Relaxed crystal structures

Li3Nb7O19 (P63/m), relaxed in r2SCANh:
{"group": "P6_3/m", "cell": {"a": 6.23, "c": 19.844}, "sites": [["Li", "6g", 0.5, 0, 0], ["Nb", "2b", 0, 0, 0], ["Nb", "12i", 0.0285, 0.3344, 0.155], ["O", "4e", 0, 0, 0.164], ["O", "4f", "1/3", "2/3", 0.1402], ["O", "6h", 0.0747, 0.3635, 0.25], ["O", "12i", 0.0574, 0.2907, 0.0547], ["O", "12i", 0.0892, 0.4231, 0.6496]]}

LiNb7O12 (P21/c), relaxed in r2SCANh:
{"group": "P2_1/c", "cell": {"a": 10.738, "b": 9.582, "c": 10.13, "beta": 104.91}, "sites": [["Li", "4e", 0.4178, 0.0749, 0.03], ["Nb", "4e", 0.0023, 0.6166, 0.656], ["Nb", "4e", 0.1485, 0.6228, 0.9669], ["Nb", "4e", 0.1564, 0.1254, 0.6172], ["Nb", "4e", 0.2778, 0.1161, 0.4081], ["Nb", "4e", 0.2809, 0.6212, 0.2553], ["Nb", "4e", 0.4102, 0.6242, 0.0376], ["Nb", "4e", 0.4268, 0.1284, 0.6936], ["O", "2a", 0, 0, 0], ["O", "2c", 0, 0, 0.5], ["O", "4e", 0.0035, 0.223, 0.6751], ["O", "4e", 0.1335, 0.7467, 0.1302], ["O", "4e", 0.1377, 0.5091, 0.7849], ["O", "4e", 0.1447, 0.0128, 0.7917], ["O", "4e", 0.139, 0.251, 0.947], ["O", "4e", 0.2791, 0.7503, 0.4161], ["O", "4e", 0.2913, 0.2498, 0.2345], ["O", "4e", 0.4255, 0.0037, 0.8557], ["O", "4e", 0.4234, 0.7369, 0.2082], ["O", "4e", 0.433, 0.2343, 0.517], ["O", "4e", 0.4301, 0.5039, 0.8645]]}

LiNb10O18 (P21/c), relaxed in r2SCANh:
{"group": "P2_1/c", "cell": {"a": 7.883, "b": 9.376, "c": 10.201, "beta": 110.34}, "sites": [["Li", "2a", 0, 0, 0], ["Nb", "4e", 0.0073, 0.1153, 0.6705], ["Nb", "4e", 0.1759, 0.6259, 0.1252], ["Nb", "4e", 0.1973, 0.1243, 0.4827], ["Nb", "4e", 0.3922, 0.1093, 0.2687], ["Nb", "4e", 0.3869, 0.6404, 0.4431], ["O", "4e", 0.0122, 0.2399, 0.8498], ["O", "4e", 0.1905, 0.7439, 0.4637], ["O", "4e", 0.2013, 0.0022, 0.2991], ["O", "4e", 0.1943, 0.5154, 0.3057], ["O", "4e", 0.2038, 0.2472, 0.1459], ["O", "4e", 0.4103, 0.0085, 0.0907], ["O", "4e", 0.3968, 0.5044, 0.1112], ["O", "4e", 0.4142, 0.7283, 0.2802], ["O", "4e", 0.4224, 0.2363, 0.4294]]}

LiNb8O10 (I41/amd), relaxed in r2SCANh:
{"group": "I4_1/amd", "origin": 2, "cell": {"a": 6.056, "c": 25.482}, "sites": [["Li", "4a", 0, 0.75, 0.125], ["Nb", "16h", 0, 0.0042, 0.5757], ["Nb", "16h", 0, 0.007, 0.251], ["O", "8c", 0, 0, 0], ["O", "16h", 0, 0.0182, 0.1674], ["O", "16h", 0, 0.0219, 0.3372]]}

LiNb2O5 (Cmcm), relaxed in r2SCANh:
{"group": "Cmcm", "cell": {"a": 3.883, "b": 9.877, "c": 10.402}, "sites": [["Li", "4c", 0, 0.1758, 0.25], ["Nb", "8f", 0, 0.1378, 0.5745], ["O", "4c", 0, 0.7905, 0.25], ["O", "8f", 0, 0.0431, 0.1132], ["O", "8f", 0, 0.3134, 0.0528]]}

Nb2O5 (C2/m), relaxed in r2SCANh:
{"group": "C2/m", "cell": {"a": 12.851, "b": 3.815, "c": 3.974, "beta": 90.69}, "sites": [["Nb", "4i", 0.1464, 0, 0.0677], ["O", "2a", 0, 0, 0], ["O", "4i", 0.1486, 0, 0.5118], ["O", "4i", 0.3151, 0, 0.9954]]}

LiNb13O33 (C2/m), relaxed in r2SCANh:
{"group": "C2/m", "cell": {"a": 22.41, "b": 3.8, "c": 15.414, "beta": 91.83}, "sites": [["Li", "2a", 0, 0, 0], ["Nb", "2d", 0, 0.5, 0.5], ["Nb", "4i", 0.2081, 0, 0.1256], ["Nb", "4i", 0.2754, 0, 0.3634], ["Nb", "4i", 0.345, 0, 0.5961], ["Nb", "4i", 0.3643, 0, 0.0315], ["Nb", "4i", 0.4138, 0, 0.825], ["Nb", "4i", 0.4294, 0, 0.2716], ["O", "2c", 0, 0, 0.5], ["O", "4i", 0.0709, 0, 0.7465], ["O", "4i", 0.1093, 0, 0.1623], ["O", "4i", 0.1521, 0, 0.9969], ["O", "4i", 0.1795, 0, 0.3998], ["O", "4i", 0.2326, 0, 0.2354], ["O", "4i", 0.2494, 0, 0.6374], ["O", "4i", 0.2778, 0, 0.0693], ["O", "4i", 0.3048, 0, 0.4738], ["O", "4i", 0.3189, 0, 0.8892], ["O", "4i", 0.3465, 0, 0.3056], ["O", "4i", 0.3719, 0, 0.7137], ["O", "4i", 0.4005, 0, 0.134], ["O", "4i", 0.4178, 0, 0.5487], ["O", "4i", 0.4333, 0, 0.9564], ["O", "4i", 0.4651, 0, 0.3801], ["O", "4i", 0.4885, 0, 0.791]]}

LiNbO3 (R-3), relaxed in r2SCANh:
{"group": "R-3", "cell": {"a": 5.197, "c": 14.188}, "sites": [["Li", "6c", 0, 0, 0.1433], ["Nb", "6c", 0, 0, 0.3561], ["O", "18f", 0.0295, 0.3174, 0.2557]]}

Li2O2 (P63/mmc), relaxed in r2SCANh:
{"group": "P6_3/mmc", "cell": {"a": 3.102, "c": 7.578}, "sites": [["Li", "2a", 0, 0, 0], ["Li", "2c", "1/3", "2/3", 0.25], ["O", "4f", "1/3", "2/3", 0.6502]]}
